Relaxed structures from a DFT study of C on As's site at the perfect screw dislocation in GaAs (F-43m)

They can include metastable forms and reference structures, such as a clean host or a free molecule. Learned potentials proposed many of the starting structures, and made any amorphous part.

The defect in the dipole's cell (As287CGa288, charge -1), relaxed in r2SCAN:
576
Lattice="21.2493 -19.6576 2.0034 20.655 19.6576 -2.0062 0 0 16.0337" pbc="T T T"
Ga 30.107 10.23 -0.973
As 13.828 9.381 -0.767
As 27.777 9.458 -0.757
Ga 13.833 6.923 -0.686
As 25.469 6.175 -0.564
Ga 16.149 10.189 -0.599
Ga 23.124 10.259 -0.568
As 16.149 12.64 -0.564
Ga 25.427 13.556 -0.593
As 18.511 6.126 -0.504
Ga 20.823 6.964 -0.486
As 20.81 9.42 -0.529
As 23.111 12.716 -0.508
Ga 18.454 13.478 -0.474
Ga 18.543 3.674 -0.359
As 18.403 15.931 -0.347
Ga 20.709 16.779 -0.305
Ga 40.712 0.392 0.023
As 20.651 19.229 -0.034
Ga 5.783 0.484 0.111
Ga 30.018 0.506 0.291
As 25.742 -3.656 0.378
Ga 14.122 -2.951 0.382
As 5.685 2.924 0.384
Ga 35.97 3.594 0.428
Ga 28.078 -2.819 0.45
As 33.67 2.713 0.602
Ga 8 3.701 0.619
As 11.852 -3.88 0.693
As 8.008 6.166 0.733
As 30.412 -6.935 0.83
Ga 11.81 -6.296 0.772
Ga 31.289 6.948 0.903
As 10.335 9.408 0.982
As 31.291 9.409 0.981
As 9.458 -6.971 1.119
Ga 10.328 6.95 1.062
Ga 32.73 -6.132 1.193
As 32.698 -3.659 1.222
As 28.946 6.236 1.211
Ga 12.666 10.185 1.21
As 12.725 2.793 1.329
Ga 28.964 3.808 1.284
Ga 26.617 10.275 1.291
As 15.011 6.108 1.368
Ga 24.306 6.993 1.448
As 17.32 9.383 1.423
As 24.296 9.451 1.421
As 26.614 12.738 1.363
Ga 14.98 13.449 1.429
Ga 7.034 -2.767 1.528
Ga 15.028 3.649 1.518
As 21.993 6.154 1.526
Ga 17.33 6.928 1.475
Ga 19.633 10.219 1.475
As 19.621 12.674 1.524
Ga 21.929 13.514 1.522
As 4.733 -3.641 1.584
Ga 35.023 -2.955 1.561
As 26.67 2.896 1.576
As 10.71 -0.564 1.66
As 19.713 2.852 1.682
Ga 22.019 3.697 1.667
As 21.883 15.967 1.673
As 34.881 -0.501 1.897
Ga 12.944 0.377 1.917
Ga 26.62 0.427 1.898
As 17.505 -0.447 2.026
As 24.349 -0.401 1.982
Ga 2.274 0.435 2.003
Ga 19.802 0.404 1.97
Ga 37.199 0.362 2.003
As 6.953 -0.331 2.095
As 19.997 -16.814 2.291
Ga 22.3 -15.957 2.306
As 22.215 -3.692 2.284
Ga 17.575 -2.9 2.276
Ga 24.527 -2.842 2.316
As 22.28 -13.502 2.443
As 19.925 -6.987 2.441
Ga 22.238 -6.145 2.444
As 15.272 -3.748 2.404
As 37.163 2.807 2.385
Ga 4.528 3.732 2.405
Ga 17.62 -12.749 2.49
Ga 24.592 -12.661 2.516
As 17.619 -10.288 2.541
As 24.593 -10.203 2.546
Ga 19.933 -9.445 2.49
Ga 15.28 -6.203 2.539
As 15.307 -13.593 2.59
As 26.916 -6.904 2.605
As 29.28 -3.632 2.615
Ga 10.608 -2.911 2.612
Ga 26.908 -9.358 2.678
As 9.173 3.017 2.721
Ga 32.48 3.626 2.736
Ga 12.965 -9.478 2.759
As 12.969 -7.026 2.773
Ga 29.253 -6.101 2.781
As 32.477 6.095 2.834
Ga 30.045 0.588 2.894
Ga 30.112 10.245 3.038
Ga 9.072 0.612 3.067
As 11.521 6.115 3.137
As 33.917 -7.026 3.202
Ga 8.286 -6.101 3.188
As 30.134 2.995 3.248
Ga 11.522 3.65 3.23
Ga 31.586 -2.926 3.323
Ga 13.84 6.927 3.338
Ga 27.787 6.998 3.271
As 13.829 9.385 3.27
As 27.785 9.457 3.267
As 8.31 -3.629 3.362
As 25.471 6.181 3.446
Ga 16.151 10.192 3.413
Ga 23.119 10.252 3.441
As 16.143 12.645 3.448
Ga 25.422 13.547 3.409
As 18.502 6.116 3.504
Ga 20.816 6.958 3.52
As 20.805 9.414 3.479
As 23.109 12.709 3.5
Ga 18.452 13.483 3.538
As 36.215 -3.756 3.56
Ga 3.531 -2.835 3.646
As 16.214 2.824 3.587
Ga 18.53 3.66 3.65
Ga 25.497 3.724 3.565
Ga 38.511 -2.911 3.692
As 23.191 2.884 3.689
As 18.42 15.938 3.685
Ga 20.718 16.789 3.718
As 38.449 -0.457 3.944
As 27.923 -0.339 3.881
As 3.38 -0.395 3.99
As 20.966 -0.424 3.999
Ga 16.264 0.382 3.967
Ga 23.248 0.434 3.97
Ga 33.901 0.357 4.048
Ga 40.739 0.399 4
As 20.63 19.239 3.994
As 13.936 -0.476 4.069
Ga 5.647 0.441 4.076
As 23.475 -16.773 4.286
Ga 18.817 -16.005 4.328
As 18.747 -3.723 4.292
Ga 21.053 -2.873 4.262
As 31.673 -0.586 4.311
Ga 18.764 -6.178 4.44
As 25.705 -3.64 4.394
Ga 14.078 -2.921 4.388
As 5.706 2.91 4.394
As 18.797 -13.546 4.473
As 25.759 -13.472 4.527
Ga 21.109 -12.699 4.457
As 21.104 -10.241 4.497
Ga 23.42 -9.398 4.534
As 16.454 -7.02 4.527
As 23.416 -6.941 4.475
Ga 28.012 -2.774 4.455
Ga 35.981 3.627 4.454
Ga 14.144 -12.767 4.64
Ga 16.457 -9.477 4.563
Ga 25.736 -6.099 4.567
As 33.68 2.776 4.641
Ga 28.073 -12.649 4.699
As 14.145 -10.313 4.711
As 28.076 -10.198 4.706
As 11.743 -3.66 4.678
Ga 7.994 3.839 4.679
Ga 11.758 -6.146 4.773
As 7.986 6.26 4.757
Ga 30.404 -9.417 4.937
As 30.414 -6.966 4.856
Ga 31.285 6.932 4.905
As 10.338 9.421 4.997
As 31.289 9.396 4.983
As 9.45 -6.947 5.135
Ga 10.332 6.966 5.071
Ga 32.767 -6.294 5.205
As 28.965 6.152 5.236
As 32.799 -3.88 5.292
Ga 12.666 10.194 5.259
Ga 26.605 10.282 5.297
As 12.719 2.743 5.371
Ga 28.965 3.683 5.35
As 15.006 6.091 5.389
As 17.32 9.377 5.432
As 24.292 9.446 5.429
As 26.599 12.737 5.375
Ga 7.05 -2.809 5.503
Ga 15.026 3.624 5.542
As 21.988 6.155 5.533
Ga 17.327 6.92 5.485
Ga 24.3 6.988 5.458
Ga 19.634 10.219 5.484
As 19.624 12.676 5.534
Ga 14.979 13.445 5.452
Ga 21.935 13.519 5.529
As 4.734 -3.656 5.585
Ga 35.071 -2.962 5.583
As 26.648 2.914 5.589
Ga 9.036 0.561 5.675
As 19.712 2.851 5.686
Ga 22.018 3.7 5.669
As 21.893 15.975 5.689
As 35.138 -0.511 5.932
Ga 19.784 0.401 5.947
Ga 26.758 0.471 5.869
As 17.499 -0.456 5.971
As 6.827 -0.387 6.027
As 24.448 -0.383 5.989
Ga 2.269 0.439 6.05
Ga 37.377 0.371 6.016
Ga 12.85 0.337 6.133
As 20.003 -16.81 6.295
Ga 22.304 -15.96 6.309
As 22.224 -3.681 6.306
Ga 17.565 -2.905 6.267
As 22.285 -13.504 6.45
As 15.264 -3.758 6.382
Ga 24.535 -2.826 6.351
As 37.194 2.808 6.387
Ga 4.527 3.734 6.388
Ga 17.628 -12.735 6.503
Ga 24.596 -12.66 6.526
Ga 19.937 -9.436 6.503
As 19.93 -6.979 6.455
Ga 15.277 -6.212 6.532
Ga 22.245 -6.137 6.458
As 15.315 -13.57 6.611
As 17.623 -10.277 6.556
As 24.59 -10.206 6.554
As 26.907 -6.925 6.611
As 29.235 -3.655 6.608
Ga 12.96 -9.483 6.732
Ga 26.909 -9.381 6.683
As 12.959 -7.027 6.719
As 9.168 2.877 6.654
Ga 29.234 -6.112 6.795
Ga 10.606 -3.011 6.825
Ga 32.436 3.632 6.783
As 31.656 -0.6 6.913
As 32.461 6.1 6.85
Ga 30.107 10.23 7.044
As 10.694 -0.585 7.084
As 11.506 6.116 7.143
Ga 8.266 -6.108 7.208
Ga 31.571 -3.023 7.213
Ga 11.478 3.653 7.206
As 33.911 -7.017 7.276
As 30.129 2.854 7.334
Ga 27.779 7.007 7.251
As 13.826 9.381 7.299
As 27.778 9.457 7.261
As 8.267 -3.65 7.401
Ga 13.832 6.922 7.353
Ga 16.151 10.184 7.423
Ga 23.124 10.259 7.449
Ga 25.427 13.556 7.424
As 18.511 6.126 7.515
As 25.469 6.176 7.453
Ga 20.823 6.964 7.53
As 20.81 9.42 7.489
As 16.148 12.634 7.459
As 23.112 12.717 7.511
Ga 18.451 13.478 7.549
As 36.213 -3.761 7.597
As 16.241 2.824 7.604
Ga 25.49 3.719 7.602
Ga 38.506 -2.911 7.721
Ga 3.545 -2.826 7.655
As 23.181 2.885 7.695
Ga 18.543 3.674 7.658
As 18.399 15.931 7.715
Ga 20.706 16.781 7.733
Ga 33.808 0.314 7.865
Ga 23.237 0.433 7.943
As 38.445 -0.463 8.02
As 3.479 -0.381 8.005
As 20.938 -0.419 7.991
As 27.799 -0.409 7.97
Ga 16.428 0.386 7.971
Ga 40.723 0.4 8.042
As 20.652 19.232 7.99
As 14.186 -0.499 8.057
Ga 5.783 0.487 8.13
As 23.471 -16.767 8.299
Ga 18.834 -15.991 8.337
As 18.725 -3.718 8.297
Ga 21.03 -2.869 8.266
Ga 30.005 0.537 8.33
Ga 18.753 -6.174 8.447
As 25.728 -3.653 8.415
Ga 14.123 -2.951 8.398
As 5.686 2.928 8.402
Ga 35.978 3.604 8.447
As 18.808 -13.537 8.481
As 25.764 -13.468 8.539
Ga 21.117 -12.695 8.463
As 21.109 -10.24 8.506
Ga 23.424 -9.399 8.545
As 16.44 -7.013 8.537
As 23.416 -6.944 8.485
Ga 28.067 -2.831 8.547
Ga 16.446 -9.471 8.573
Ga 25.734 -6.106 8.577
As 33.675 2.727 8.62
Ga 8.002 3.708 8.637
Ga 14.13 -12.75 8.653
Ga 28.071 -12.622 8.743
As 14.124 -10.285 8.72
As 28.079 -10.174 8.732
As 11.852 -3.88 8.709
Ga 11.81 -6.296 8.789
As 8.011 6.175 8.751
As 30.41 -6.933 8.873
Ga 31.288 6.948 8.922
Ga 30.411 -9.39 8.95
As 10.336 9.423 9.004
As 31.291 9.408 8.998
As 9.459 -6.971 9.135
Ga 10.33 6.963 9.083
Ga 32.731 -6.14 9.238
As 28.946 6.236 9.235
As 12.726 2.793 9.349
Ga 28.962 3.809 9.315
Ga 12.647 10.245 9.261
Ga 26.617 10.275 9.309
As 32.696 -3.671 9.4
As 15.015 6.104 9.396
As 17.322 9.383 9.445
As 24.297 9.451 9.437
As 26.615 12.738 9.38
Ga 14.959 13.454 9.437
Ga 7.034 -2.766 9.545
Ga 15.03 3.646 9.54
As 21.994 6.154 9.543
Ga 17.332 6.929 9.495
Ga 24.306 6.994 9.466
Ga 19.635 10.219 9.493
As 19.62 12.673 9.545
Ga 21.928 13.513 9.54
As 4.733 -3.641 9.602
Ga 35.029 -2.952 9.599
As 26.668 2.896 9.596
As 10.71 -0.563 9.677
As 19.714 2.851 9.699
Ga 22.019 3.697 9.684
As 21.887 15.966 9.699
As 34.881 -0.499 9.931
Ga 12.944 0.376 9.935
Ga 26.62 0.425 9.917
As 17.505 -0.449 10.042
As 24.347 -0.401 10
Ga 2.275 0.44 10.023
Ga 19.801 0.404 9.988
Ga 37.199 0.365 10.022
As 6.954 -0.329 10.113
As 20.005 -16.807 10.309
Ga 22.307 -15.951 10.324
As 22.202 -3.692 10.304
Ga 17.573 -2.901 10.292
Ga 24.508 -2.843 10.343
As 15.27 -3.749 10.42
As 37.165 2.809 10.403
Ga 4.534 3.743 10.424
As 22.285 -13.497 10.461
Ga 17.623 -12.745 10.508
Ga 24.596 -12.655 10.535
Ga 19.932 -9.444 10.508
As 19.922 -6.987 10.458
Ga 22.234 -6.145 10.462
As 15.308 -13.587 10.607
As 17.618 -10.286 10.559
As 24.598 -10.198 10.564
As 26.922 -6.896 10.621
Ga 15.279 -6.204 10.555
Ga 10.609 -2.911 10.629
Ga 26.913 -9.346 10.698
As 29.397 -3.61 10.67
As 9.174 3.021 10.738
Ga 12.965 -9.478 10.776
As 12.968 -7.027 10.79
Ga 29.25 -6.059 10.821
Ga 32.479 3.623 10.758
Ga 30.051 0.546 10.932
As 32.476 6.093 10.852
Ga 9.073 0.615 11.083
Ga 30.112 10.245 11.055
Ga 8.287 -6.1 11.204
Ga 11.523 3.654 11.247
As 11.522 6.122 11.153
As 33.878 -6.951 11.288
As 30.14 2.966 11.268
Ga 27.786 7 11.292
As 13.828 9.401 11.288
As 27.785 9.458 11.286
As 8.311 -3.628 11.378
Ga 13.838 6.94 11.355
Ga 16.149 10.207 11.43
Ga 25.424 13.547 11.424
As 18.505 6.115 11.522
As 25.47 6.182 11.464
Ga 20.818 6.957 11.537
As 20.807 9.413 11.495
Ga 23.121 10.251 11.458
As 16.128 12.657 11.466
As 23.111 12.707 11.516
As 36.139 -3.763 11.625
As 16.218 2.818 11.604
Ga 25.496 3.725 11.583
Ga 18.438 13.48 11.554
Ga 31.831 -3.058 11.7
Ga 38.448 -2.913 11.742
Ga 3.533 -2.834 11.666
As 23.19 2.885 11.707
Ga 18.531 3.66 11.667
As 18.405 15.935 11.703
Ga 20.706 16.787 11.734
As 27.916 -0.362 11.893
As 38.435 -0.461 11.967
As 3.382 -0.394 12.008
As 20.965 -0.424 12.016
Ga 16.265 0.378 11.985
Ga 23.246 0.435 11.986
Ga 40.728 0.394 12.02
As 20.626 19.236 12.011
As 13.936 -0.477 12.086
Ga 5.649 0.444 12.093
Ga 33.9 0.355 12.1
As 23.48 -16.767 12.305
Ga 18.819 -16.003 12.344
As 18.741 -3.725 12.311
Ga 21.045 -2.874 12.281
As 25.707 -3.643 12.402
Ga 14.078 -2.923 12.406
As 31.686 -0.615 12.374
As 5.708 2.914 12.411
As 18.798 -13.545 12.491
As 25.771 -13.458 12.545
Ga 21.11 -12.698 12.474
As 21.104 -10.241 12.514
Ga 23.42 -9.399 12.55
As 16.452 -7.021 12.545
As 23.411 -6.942 12.49
Ga 18.762 -6.179 12.457
Ga 28.029 -2.809 12.453
Ga 35.981 3.626 12.474
Ga 16.456 -9.477 12.581
Ga 25.729 -6.1 12.577
Ga 14.143 -12.769 12.659
Ga 28.086 -12.621 12.716
As 14.144 -10.314 12.729
As 28.104 -10.163 12.722
As 11.743 -3.66 12.695
As 33.682 2.778 12.66
Ga 7.996 3.846 12.695
Ga 11.758 -6.146 12.79
As 7.99 6.269 12.772
As 30.477 -6.88 12.863
Ga 31.284 6.931 12.922
Ga 30.435 -9.343 12.951
As 10.34 9.441 13.005
As 31.288 9.395 13.001
Ga 10.335 6.982 13.082
As 9.45 -6.947 13.152
Ga 32.771 -5.863 13.225
Ga 12.649 10.264 13.242
C 32.793 -3.857 13.33
As 28.967 6.145 13.252
Ga 26.605 10.284 13.314
As 12.72 2.743 13.386
Ga 28.972 3.672 13.364
As 15.01 6.086 13.396
As 17.321 9.38 13.445
As 24.293 9.446 13.447
As 26.599 12.738 13.391
Ga 7.054 -2.808 13.518
Ga 17.328 6.923 13.5
Ga 24.3 6.988 13.476
Ga 19.635 10.218 13.499
As 19.624 12.674 13.545
Ga 14.962 13.469 13.477
Ga 21.934 13.516 13.543
As 4.74 -3.656 13.601
Ga 34.692 -3.126 13.555
As 26.65 2.913 13.603
Ga 15.027 3.62 13.555
As 21.988 6.155 13.55
Ga 9.037 0.562 13.69
As 19.712 2.851 13.704
Ga 22.018 3.701 13.687
As 21.899 15.973 13.695
As 35.097 -0.62 13.949
Ga 26.758 0.47 13.872
As 17.499 -0.457 13.989
As 6.829 -0.386 14.042
As 24.448 -0.385 14.004
Ga 37.323 0.32 14.033
Ga 19.784 0.401 13.964
Ga 12.85 0.336 14.15
Ga 2.266 0.436 14.067
As 19.998 -16.815 14.313
Ga 22.301 -15.963 14.327
As 22.223 -3.682 14.321
Ga 17.564 -2.906 14.286
As 15.263 -3.758 14.401
Ga 24.535 -2.829 14.356
As 37.172 2.774 14.404
Ga 4.525 3.732 14.405
As 22.284 -13.507 14.467
Ga 17.627 -12.737 14.521
Ga 24.596 -12.66 14.542
Ga 19.936 -9.437 14.52
As 19.929 -6.98 14.473
Ga 22.243 -6.138 14.474
As 15.316 -13.572 14.629
As 17.623 -10.278 14.573
As 24.592 -10.207 14.569
As 26.902 -6.927 14.621
Ga 15.276 -6.213 14.55
As 29.286 -3.654 14.575
Ga 12.96 -9.484 14.75
Ga 26.912 -9.379 14.695
As 12.958 -7.028 14.737
As 9.169 2.878 14.668
Ga 29.222 -6.103 14.777
Ga 10.607 -3.011 14.843
Ga 32.441 3.629 14.798
Ga 31.744 -3.155 14.899
As 31.67 -0.676 14.926
As 32.461 6.098 14.867
As 10.694 -0.585 15.1
As 33.888 -6.933 15.232
Ga 8.266 -6.108 15.225
Ga 11.478 3.655 15.219
As 11.506 6.118 15.151
As 30.139 2.835 15.346
Ga 27.778 7.008 15.263
As 8.268 -3.65 15.418
As 36.129 -3.745 15.546
As 16.241 2.823 15.619
Ga 25.491 3.717 15.616
Ga 38.443 -2.918 15.709
Ga 3.549 -2.828 15.666
As 23.181 2.885 15.711
Ga 33.802 0.298 15.852
As 38.432 -0.471 16.033
As 3.479 -0.383 16.02
As 20.939 -0.42 16.008
As 27.794 -0.4 15.979
Ga 16.428 0.386 15.988
Ga 23.238 0.433 15.958
As 14.186 -0.5 16.074
As 23.468 -16.769 16.316
As 18.728 -3.717 16.316
Ga 21.034 -2.869 16.283
Ga 18.815 -16.012 16.353
As 18.8 -13.553 16.497
Ga 21.11 -12.704 16.479
As 21.107 -10.246 16.521
As 23.416 -6.947 16.501
Ga 18.753 -6.174 16.465
As 25.763 -13.47 16.555
Ga 16.446 -9.472 16.591
Ga 23.422 -9.403 16.559
As 16.44 -7.013 16.555
Ga 25.735 -6.109 16.587
Ga 14.13 -12.752 16.671
As 14.124 -10.286 16.738
As 28.078 -10.176 16.747
Ga 28.071 -12.624 16.759
Ga 30.411 -9.392 16.963
